Relaxed crystal structures

Ra2MnS3 (Pnma), relaxed in r2SCAN+rVV10:
{"group": "Pnma", "cell": {"a": 9.005, "b": 4.396, "c": 17.446}, "sites": [["Ra", "4c", 0.0809, 0.25, 0.2123], ["Ra", "4c", 0.2444, 0.25, 0.9545], ["Mn", "4c", 0.1302, 0.25, 0.6329], ["S", "4c", -0.0132, 0.25, 0.3975], ["S", "4c", 0.1804, 0.25, 0.7688], ["S", "4c", 0.3692, 0.25, 0.5719]]}

Sr2MnS3 (Pnma), relaxed in r2SCAN+rVV10:
{"group": "Pnma", "cell": {"a": 8.456, "b": 4.105, "c": 16.406}, "sites": [["Sr", "4c", 0.0815, 0.25, 0.2151], ["Sr", "4c", 0.2357, 0.25, 0.9576], ["Mn", "4c", 0.1199, 0.25, 0.6315], ["S", "4c", 0.0126, 0.25, 0.4019], ["S", "4c", 0.1807, 0.25, 0.7737], ["S", "4c", 0.3756, 0.25, 0.5726]]}

Ba2MnSe3 (Pnma), relaxed in r2SCAN+rVV10:
{"group": "Pnma", "cell": {"a": 9.117, "b": 4.46, "c": 17.721}, "sites": [["Ba", "4c", 0.0813, 0.25, 0.2129], ["Ba", "4c", 0.2436, 0.25, 0.9568], ["Mn", "4c", 0.1278, 0.25, 0.6336], ["Se", "4c", -0.0016, 0.25, 0.3996], ["Se", "4c", 0.1827, 0.25, 0.7731], ["Se", "4c", 0.3757, 0.25, 0.572]]}

Ca2MnS3 (Pnma), relaxed in r2SCAN+rVV10:
{"group": "Pnma", "cell": {"a": 8.306, "b": 3.882, "c": 15.861}, "sites": [["Ca", "4c", 0.1005, 0.25, 0.2194], ["Ca", "4c", 0.2075, 0.25, 0.9504], ["Mn", "4c", 0.1002, 0.25, 0.6224], ["S", "4c", 0.0545, 0.25, 0.4025], ["S", "4c", 0.1582, 0.25, 0.7704], ["S", "4c", 0.3678, 0.25, 0.5719]]}
